Relaxed structures: Fd-3m La2Zr2O7(110) on P21/c LaTaO4(001)

1 cell of La2Zr2O7(110) on 2 of LaTaO4(001), with [1-10] along [100]; the film is strained by +3.1% and −0.1% in the plane and −1.0% along its normal. The learned potential PET-MAD placed the film on the substrate, for up to three pairs of terminations. DFT then relaxed up to 6 Å on each side of the interface, with the rest of the substrate held and the rest of the film rigid, and the same atoms of each slab alone.

The interface (40 La, 150 O, 20 Ta and 20 Zr atoms), relaxed in r2SCAN+rVV10:
230
Lattice="0 7.6174 0 -11.1223 0 0 0 0 53.76" pbc="T T F"
O -6.449 6.213 7.45
O -0.887 6.213 7.45
La -9.896 5.047 7.828
La -4.335 5.047 7.828
O -8.465 2.759 8.01
O -2.904 2.759 8.01
O -10.964 3.07 8.309
O -5.403 3.07 8.309
O -8.87 7.516 8.387
O -3.309 7.516 8.387
Ta -9.726 1.602 8.743
Ta -4.165 1.602 8.743
Ta -7.003 6.748 9.126
Ta -1.442 6.748 9.126
O -5.987 0.768 9.251
O -0.425 0.768 9.251
O -8.31 5.225 9.516
O -2.748 5.225 9.516
O -5.607 5.518 9.771
O -0.045 5.518 9.771
La -7.034 3.267 10.001
La -1.473 3.267 10.001
O -9.133 1.871 10.481
O -3.572 1.871 10.481
O -7.384 7.113 11.265
O -1.823 7.113 11.265
La -9.579 5.932 11.568
La -4.018 5.932 11.568
O -11.07 3.439 11.855
O -5.509 3.439 11.855
O -8.445 3.899 12.119
O -2.884 3.899 12.119
O -10.614 0.638 12.449
O -5.053 0.638 12.449
Ta -9.642 2.319 12.434
Ta -4.081 2.319 12.434
O -7.871 1.579 13.057
O -2.31 1.579 13.057
Ta -6.863 7.521 13.128
Ta -1.301 7.521 13.128
O -5.653 5.933 13.371
O -0.092 5.933 13.371
O -8.286 6.33 13.611
O -2.725 6.33 13.611
La -6.833 3.959 13.922
La -1.271 3.959 13.922
O -10.201 2.684 14.26
O -4.64 2.684 14.26
O -6.482 0.298 15.053
O -0.921 0.298 15.053
La -9.851 6.64 15.391
La -4.29 6.64 15.391
O -8.397 4.269 15.703
O -2.836 4.269 15.703
O -11.03 4.666 15.942
O -5.469 4.666 15.942
Ta -9.821 3.078 16.186
Ta -4.26 3.078 16.186
O -8.813 1.403 16.256
O -3.252 1.403 16.256
O -6.032 2.352 16.88
O -0.471 2.352 16.88
Ta -7.04 0.676 16.95
Ta -1.479 0.676 16.95
O -8.25 6.706 17.194
O -2.689 6.706 17.194
O -5.617 7.103 17.433
O -0.056 7.103 17.433
La -7.07 4.732 17.745
La -1.509 4.732 17.745
O -9.263 3.456 18.082
O -3.702 3.456 18.082
O -7.421 1.071 18.876
O -1.86 1.071 18.876
La -9.613 7.413 19.213
La -4.052 7.413 19.213
O -11.067 5.042 19.525
O -5.506 5.042 19.525
O -8.434 5.439 19.764
O -2.873 5.439 19.764
Ta -9.643 3.851 20.008
Ta -4.082 3.851 20.008
O -10.651 2.175 20.078
O -5.09 2.175 20.078
Ta -1.313 1.441 20.697
O -7.886 3.126 20.711
O -2.257 3.13 20.705
Ta -6.852 1.448 20.837
O -5.644 7.482 21.029
O -0.108 7.486 21.025
O -8.303 0.259 21.249
O -2.737 0.333 21.305
La -6.772 5.453 21.549
La -1.313 5.533 21.561
O -10.266 4.225 21.901
O -4.588 4.231 21.874
O -6.54 1.803 22.742
O -0.768 1.841 22.688
La -9.756 0.524 23.068
La -4.355 0.625 23.146
O -8.435 5.83 23.294
O -2.813 5.871 23.342
O -5.465 6.2 23.541
O -11.059 6.202 23.662
Ta -9.834 4.584 23.779
O -8.831 2.921 23.858
O -3.148 3.017 23.886
Ta -4.212 4.667 23.956
Ta -1.402 2.183 24.384
O -6.026 3.869 24.568
O -0.501 3.89 24.683
O -2.588 0.704 24.824
Ta -7.091 2.255 24.823
O -8.381 0.637 24.999
O -5.791 0.953 25.167
O -0.075 1.125 25.286
La -7.048 6.333 25.263
La -1.581 6.308 25.367
O -9.136 4.947 25.583
O -3.696 5.181 25.667
O -7.611 2.699 26.645
La -9.584 1.147 27.07
O -8.103 6.662 27.381
Zr -9.552 5.084 27.488
O -11.062 6.407 27.504
O -10.644 3.371 27.816
O -0.753 1.08 28.797
La -6.561 2.892 28.955
O -1.869 4.886 29.081
O -5.056 1.047 29.2
O -8.219 1.2 29.191
O -8.529 4.732 29.216
Zr -0.97 3.051 29.265
O -5.448 4.883 29.259
La -6.688 6.819 29.297
Zr -1.056 6.754 29.319
O -2.52 2.668 30.65
O -10.772 6.508 30.676
O -2.527 7.089 30.676
O -10.81 3.243 30.775
La -3.912 4.843 30.928
Zr -3.961 1.095 30.955
Zr -9.354 4.856 31.107
La -9.272 1.139 31.154
O -5.263 2.64 31.416
O -8.063 6.454 31.4
O -8.097 3.324 31.496
O -5.269 7.144 31.454
O -10.832 1.075 32.955
O -7.555 1.075 32.955
O -2.972 1.061 32.956
Zr -6.657 2.978 32.956
La -1.095 2.978 32.955
O -10.338 4.889 32.955
O -5.761 4.88 32.959
O -2.483 4.879 32.956
Zr -6.658 6.787 32.955
La -1.096 6.786 32.956
O -5.271 2.64 34.518
O -8.046 3.314 34.515
O -8.051 6.452 34.517
O -5.264 7.122 34.514
La -9.438 1.074 34.842
Zr -3.877 1.074 34.843
Zr -9.437 4.883 34.843
La -3.877 4.883 34.843
O -2.49 2.646 35.171
O -10.825 3.312 35.172
O -10.833 6.448 35.17
O -2.483 7.127 35.173
O -8.044 1.071 36.731
O -4.777 1.08 36.731
O -0.2 1.071 36.734
La -6.657 2.977 36.731
Zr -1.097 2.978 36.731
O -8.534 4.87 36.731
O -5.271 4.884 36.731
O -1.994 4.884 36.73
La -6.657 6.786 36.731
Zr -1.096 6.786 36.732
O -2.49 2.643 38.292
O -10.825 3.313 38.289
O -10.832 6.449 38.294
O -2.485 7.123 38.291
La -9.438 1.075 38.619
Zr -3.876 1.074 38.619
Zr -9.438 4.883 38.619
La -3.877 4.883 38.618
O -5.271 2.639 38.946
O -8.045 3.318 38.949
O -8.052 6.455 38.947
O -5.264 7.121 38.947
O -10.832 1.075 40.507
O -7.555 1.075 40.506
O -2.972 1.061 40.507
Zr -6.657 2.978 40.508
La -1.095 2.978 40.506
O -10.338 4.889 40.507
O -5.761 4.88 40.51
O -2.483 4.879 40.507
Zr -6.658 6.787 40.506
La -1.096 6.786 40.507
O -5.277 2.621 42.033
O -8.077 3.294 42.034
O -8.075 6.473 42.035
O -5.275 7.14 42.026
La -9.296 1.075 42.263
Zr -9.358 4.885 42.301
Zr -3.968 1.071 42.546
La -3.855 4.886 42.585
O -10.789 3.29 42.666
O -10.789 6.477 42.671
O -2.508 2.619 42.867
O -2.511 7.143 42.879
Zr -0.918 3.069 44.184
O -8.514 4.879 44.189
O -5.452 4.881 44.19
Zr -0.916 6.694 44.192
O -8.294 1.074 44.286
O -5.123 1.07 44.296
La -6.678 2.957 44.329
O -1.855 4.882 44.275
La -6.678 6.808 44.336
O -0.394 1.075 44.488
O -10.793 3.399 45.758
O -10.794 6.36 45.762
Zr -9.243 4.886 46.002
La -9.604 1.094 46.089
O -8.139 3.166 46.33
O -8.124 6.585 46.331

The strained slab of Fd-3m La2Zr2O7(110) alone (20 La, 70 O and 20 Zr atoms), relaxed in r2SCAN+rVV10:
110
Lattice="0 7.6174 0 -11.1223 0 0 0 0 33.6" pbc="T T F"
O -8.149 3.174 7.211
O -8.139 6.609 7.21
La -9.567 1.106 7.442
Zr -9.234 4.901 7.526
O -10.796 3.41 7.766
O -10.797 6.372 7.766
O -0.352 1.087 9.059
O -5.113 1.087 9.243
La -6.654 2.966 9.211
La -6.657 6.824 9.203
O -8.236 1.088 9.251
Zr -0.911 3.083 9.346
O -8.513 4.897 9.337
O -5.424 4.896 9.309
O -1.85 4.895 9.271
Zr -0.909 6.709 9.343
O -2.503 2.633 10.662
O -2.506 7.158 10.654
O -10.774 3.295 10.862
O -10.774 6.499 10.86
Zr -3.954 1.085 10.989
La -3.853 4.897 10.957
La -9.309 1.088 11.246
Zr -9.349 4.897 11.231
O -5.26 2.652 11.49
O -8.06 3.314 11.492
O -8.06 6.481 11.493
O -5.262 7.139 11.492
O -10.824 1.09 13.026
O -7.548 1.09 13.025
O -2.965 1.076 13.026
Zr -6.65 2.992 13.026
La -1.088 2.992 13.025
O -10.331 4.904 13.025
O -5.754 4.894 13.029
O -2.476 4.894 13.026
Zr -6.651 6.801 13.025
La -1.089 6.8 13.026
O -5.263 2.655 14.588
O -8.038 3.328 14.585
O -8.043 6.466 14.587
O -5.256 7.136 14.584
La -9.431 1.088 14.912
Zr -3.87 1.089 14.914
Zr -9.43 4.897 14.914
La -3.869 4.898 14.913
O -2.483 2.66 15.241
O -10.818 3.326 15.242
O -10.825 6.462 15.241
O -2.476 7.141 15.243
O -8.037 1.085 16.801
O -4.77 1.095 16.801
O -0.193 1.086 16.804
La -6.65 2.992 16.801
Zr -1.09 2.993 16.801
O -8.526 4.885 16.802
O -5.263 4.899 16.801
O -1.986 4.899 16.8
La -6.649 6.801 16.801
Zr -1.089 6.801 16.802
O -2.482 2.658 18.362
O -10.818 3.328 18.359
O -10.825 6.463 18.364
O -2.477 7.137 18.361
La -9.431 1.089 18.689
Zr -3.869 1.088 18.689
Zr -9.431 4.897 18.689
La -3.869 4.897 18.688
O -5.264 2.654 19.016
O -8.037 3.333 19.019
O -8.044 6.469 19.017
O -5.256 7.135 19.017
O -10.824 1.09 20.577
O -7.548 1.09 20.576
O -2.965 1.076 20.577
Zr -6.65 2.992 20.578
La -1.088 2.992 20.576
O -10.331 4.904 20.577
O -5.754 4.894 20.58
O -2.476 4.894 20.577
Zr -6.651 6.801 20.576
La -1.089 6.8 20.577
O -5.27 2.636 22.103
O -8.07 3.308 22.104
O -8.068 6.487 22.105
O -5.267 7.155 22.096
La -9.289 1.089 22.333
Zr -9.351 4.9 22.371
Zr -3.961 1.085 22.616
O -10.782 3.304 22.736
La -3.848 4.901 22.655
O -10.782 6.492 22.741
O -2.501 2.634 22.937
O -2.504 7.157 22.949
Zr -0.911 3.083 24.254
O -8.507 4.893 24.259
O -5.445 4.896 24.26
O -1.848 4.897 24.345
Zr -0.909 6.708 24.262
O -8.287 1.088 24.357
O -5.116 1.085 24.366
La -6.67 2.972 24.399
La -6.671 6.822 24.406
O -0.387 1.089 24.558
O -10.786 3.413 25.828
O -10.787 6.374 25.832
Zr -9.236 4.9 26.072
La -9.597 1.109 26.159
O -8.132 3.181 26.4
O -8.117 6.599 26.401
